Relaxed structures from a DFT study of the aqueous cleavage of the Si-Ge bond of SiH(GeH3)F-GeH3 (a cluster model of SiGe) by F⁻; 3 further explicit waters

They can include metastable forms and fragments. Learned potentials proposed many of the starting structures.

The reactants' complex (2 F, 2 Ge, 13 H, 3 O and 1 Si atoms, charge -1, singlet), relaxed in B3LYP-D4 in a continuum of water:
21
pbc="F F F"
F 2.097 0.745 -2.038
Si 0.962 0.081 -1.006
Ge 2.132 -1.693 0.082
Ge -0.833 -0.518 -2.464
F -1.418 1.19 2.1
O -0.768 -0.87 0.723
O 1.025 1.201 3.03
O -2.199 2.591 0.048
H 0.662 1.226 -0.121
H 1.401 -3.038 -0.1
H 2.263 -1.422 1.596
H 3.561 -1.851 -0.49
H -0.429 -0.343 -3.946
H -2.075 0.364 -2.206
H -1.25 -1.987 -2.253
H -1.572 -1.291 0.386
H -1.08 -0.083 1.261
H 0.094 1.213 2.675
H 1.442 0.446 2.587
H -2.12 1.978 -0.699
H -1.893 2.062 0.836

The products' complex (2 F, 2 Ge, 13 H, 3 O and 1 Si atoms, charge -1, singlet), relaxed in B3LYP-D4 in a continuum of water:
21
pbc="F F F"
F 0.204 -2.589 0.827
Si 0.247 -1.765 -0.713
Ge 2.193 -0.504 -0.075
Ge -1.183 0.665 2.86
F 0.279 -0.94 -2.289
O -1.782 1.6 -0.908
O -1.301 -1.121 -0.466
O 0.413 1.727 -2.733
H 0.357 -3.064 -1.425
H 1.999 1.026 -0.232
H 3.409 -0.849 -0.977
H 2.673 -0.73 1.381
H -2.02 -0.571 2.488
H -2.003 1.938 2.59
H 0.105 0.69 2.025
H -1.647 0.643 -0.728
H -1.063 1.808 -1.54
H -1.665 -1.349 0.403
H 1.182 2.037 -2.23
H -0.825 0.599 4.357
H 0.427 0.751 -2.614

An intermediate (2 F, 2 Ge, 13 H, 3 O and 1 Si atoms, charge -1, singlet), relaxed in B3LYP-D4 in a continuum of water:
21
pbc="F F F"
F 0.099 -0.829 -3.384
Si -0.379 -0.244 -1.81
Ge 1.141 -1.666 -0.617
Ge 0.252 2.024 -2.258
F -0.948 0.386 -0.097
O 0.735 1.514 1.693
O -0.386 -0.157 3.684
O -2.027 -1.328 1.687
H -1.786 -0.678 -2.001
H 0.401 -2.645 0.329
H 2.096 -0.847 0.286
H 2.036 -2.533 -1.537
H 1.47 2.446 -1.402
H 0.643 2.281 -3.735
H -0.878 3.025 -1.913
H 1.612 1.179 1.452
H -0.996 -0.634 3.08
H 0.08 0.46 3.079
H 0.141 1.145 1
H -1.627 -2.183 1.465
H -1.678 -0.716 0.999

An intermediate (2 F, 2 Ge, 13 H, 3 O and 1 Si atoms, charge -1, singlet), relaxed in B3LYP-D4 in a continuum of water:
21
pbc="F F F"
F -0.55 0.135 3.056
Si -0.285 0.643 1.52
Ge 2.036 0.341 1.087
Ge 0.057 -3.036 0.048
F -0.621 2.229 1.686
O -0.111 -0.807 -2.492
O -2.525 2.777 -1.101
O -0.088 1.479 -1.036
H -1.367 0.022 0.745
H 2.723 -0.307 2.307
H 2.265 -0.542 -0.149
H 2.675 1.723 0.84
H 0.159 -2.175 1.399
H 1.38 -3.887 0.362
H -0.94 -4.125 0.675
H -0.105 -1.534 -1.807
H -0.95 -0.926 -2.964
H -2.706 2.992 -0.174
H -1.648 2.326 -1.082
H 0.679 2.005 -1.308
H -0.077 0.667 -1.61

An intermediate (2 F, 2 Ge, 13 H, 3 O and 1 Si atoms, charge -1, singlet), relaxed in B3LYP-D4 in a continuum of water:
21
pbc="F F F"
F 0.432 -2.336 2.51
Si 0.311 -0.695 2.522
Ge -1.589 0.228 1.398
Ge -0.641 0.713 -2.887
F -0.389 -0.687 4.071
O 1.283 -0.822 0.787
O 1.891 1.552 -0.249
O 0.1 -2.113 -1.201
H 1.497 0.076 2.945
H -1.186 1.391 0.468
H -2.269 -0.842 0.516
H -2.653 0.76 2.385
H -2.053 1.441 -2.69
H 0.19 1.961 -2.294
H -0.461 1.192 -4.405
H 2.778 1.591 -0.639
H 1.543 0.063 0.394
H -0.747 -2.468 -0.888
H 1.28 1.677 -1.006
H 0.839 -1.341 0.047
H -0.156 -1.341 -1.783

An intermediate (2 F, 2 Ge, 13 H, 3 O and 1 Si atoms, charge -1, singlet), relaxed in B3LYP-D4 in a continuum of water:
21
pbc="F F F"
F -3.414 0.443 -0.804
Si -1.744 0.668 -0.914
Ge -1.162 -1.431 -1.899
Ge -1.191 1.021 1.385
F 2.271 -0.345 0.035
O 0.627 1.134 -1.214
O 1.357 -2.618 0.898
O 2.71 1.298 2.012
H -1.72 1.859 -1.791
H -1.343 -2.554 -0.852
H -2.127 -1.748 -3.066
H 0.28 -1.51 -2.433
H -0.389 -0.169 1.946
H -2.469 1.169 2.243
H -0.341 2.295 1.583
H 1.28 0.542 -0.722
H 0.828 2.035 -0.918
H 1.685 -1.742 0.552
H 0.472 -2.716 0.519
H 1.848 1.707 2.177
H 2.541 0.662 1.263

A reactant or product on its own (1 F, 2 Ge, 7 H and 1 Si atoms, singlet), relaxed in B3LYP-D4 in a continuum of water:
11
pbc="F F F"
F -0.341 1.748 -1.459
Si 0.264 0.346 -0.837
Ge -1.561 -1.177 -0.564
Ge 1.387 0.869 1.21
H 1.224 -0.15 -1.858
H -1.018 -2.527 -0.054
H -2.564 -0.625 0.467
H -2.293 -1.404 -1.901
H 2.007 -0.42 1.783
H 0.388 1.438 2.236
H 2.507 1.903 0.978

A reactant or product on its own (2 F, 1 Ge, 4 H and 1 Si atoms, singlet), relaxed in B3LYP-D4 in a continuum of water:
8
pbc="F F F"
F -2.198 0.396 0.421
Si -0.675 0.909 0.205
F -0.264 1.556 1.635
Ge 0.748 -0.937 -0.296
H -0.744 2.029 -0.755
H 2.191 -0.422 -0.421
H 0.292 -1.558 -1.626
H 0.65 -1.973 0.837
